Relaxed structures: ZnO/Cd0.125Zn0.875O on GaN(10−10)

Each layer is strained to the substrate's lattice, and an alloy is one quasirandom cell.

A superlattice of the two layers (Cd4O64Zn60), relaxed in r2SCAN:
128
Lattice="10.362 0 0 0 6.364 0 0 0 23.0124" pbc="T T T"
O 5.838 1.586 0.867
Zn 9.04 1.583 0.921
O 5.838 4.777 0.868
Zn 9.04 4.782 0.921
O 0.643 1.572 0.964
Zn 3.862 1.564 0.953
O 0.643 4.794 0.965
Zn 3.862 4.8 0.953
Zn 1.281 0.001 1.938
Zn 6.445 0 1.879
O 8.41 0 1.904
Zn 1.275 3.183 1.885
O 3.253 3.182 1.89
Zn 6.446 3.182 1.857
O 8.417 3.182 1.883
O 3.25 0 1.957
O 5.842 0.001 3.747
O 5.836 3.183 3.728
Zn 9.043 3.183 3.749
O 0.642 0.001 3.784
Zn 3.872 0.001 3.806
Zn 9.036 0.001 3.764
O 0.655 3.183 3.75
Zn 3.862 3.183 3.757
Zn 1.271 1.597 4.727
O 3.245 1.601 4.745
Zn 6.456 1.599 4.72
O 8.425 1.598 4.737
Zn 1.271 4.769 4.727
O 3.245 4.765 4.745
Zn 6.456 4.767 4.72
O 8.425 4.768 4.737
O 0.649 1.584 6.584
Zn 3.869 1.585 6.603
O 5.842 1.589 6.589
Zn 9.039 1.591 6.604
O 0.649 4.783 6.584
Zn 3.869 4.782 6.603
O 5.841 4.778 6.589
Zn 9.039 4.776 6.604
Zn 1.274 3.184 7.526
Zn 1.268 0.002 7.566
O 3.245 0.002 7.582
Zn 6.455 0.002 7.579
O 8.427 0.001 7.589
O 3.246 3.184 7.551
Zn 6.456 3.184 7.566
O 8.423 3.183 7.578
O 0.661 0 9.431
Zn 3.858 0.001 9.449
O 5.832 0.001 9.447
O 0.647 3.182 9.369
Zn 3.867 3.183 9.398
O 5.838 3.183 9.432
Zn 9.045 3.183 9.445
Zn 9.049 0 9.457
Zn 1.275 1.617 10.367
O 3.252 1.612 10.397
Zn 6.454 1.596 10.415
O 8.419 1.594 10.425
Zn 1.275 4.748 10.368
O 3.253 4.754 10.397
Zn 6.454 4.769 10.415
O 8.419 4.771 10.426
O 0.594 1.732 12.18
Zn 3.916 1.653 12.238
O 0.594 4.632 12.181
Zn 3.916 4.711 12.238
O 5.892 1.604 12.306
Zn 9.004 1.626 12.301
Zn 9.004 4.738 12.301
O 5.892 4.76 12.307
O 3.378 0 13.086
Cd 1.21 0 13.298
Zn 6.518 0 13.265
O 8.511 0 13.313
Zn 1.285 3.182 13.288
O 3.274 3.182 13.322
Zn 6.45 3.182 13.346
O 8.416 3.182 13.357
O 0.686 3.181 15.164
Zn 3.842 3.18 15.217
O 5.823 3.181 15.215
Zn 9.076 3.181 15.208
Cd 3.918 6.362 15.157
O 6.099 6.363 15.187
Zn 8.987 6.363 15.242
O 0.602 6.363 15.351
Zn 1.231 1.615 16.245
Zn 6.503 1.621 16.218
O 8.464 1.619 16.237
Zn 1.231 4.747 16.245
Zn 6.503 4.741 16.218
O 8.465 4.743 16.237
O 3.195 1.683 16.295
O 3.195 4.678 16.295
O 0.599 1.486 18.071
Zn 3.917 1.565 18.097
O 5.897 1.583 18.092
Zn 9.01 1.566 18.125
Zn 3.917 4.797 18.097
O 5.897 4.778 18.092
Zn 9.01 4.797 18.125
O 0.599 4.876 18.071
O 3.411 3.181 19.03
Zn 6.51 3.181 19.085
O 8.502 3.181 19.145
Zn 1.301 6.363 19.117
O 3.288 6.363 19.138
Zn 6.443 6.362 19.135
O 8.407 -0.001 19.154
Cd 1.244 3.181 19.232
O 6.12 3.181 21.008
O 0.672 6.363 20.991
Zn 3.845 6.362 21.033
O 5.827 6.363 21.007
Zn 9.062 6.363 21.003
Cd 3.945 3.18 21.108
Zn 8.976 3.181 21.068
O 0.588 3.181 21.28
Zn 6.506 1.546 22.031
Zn 6.506 4.815 22.031
Zn 1.22 1.533 22.107
O 3.178 1.46 22.145
O 8.469 1.553 22.053
Zn 1.22 4.828 22.107
O 8.469 4.81 22.053
O 3.178 4.901 22.145
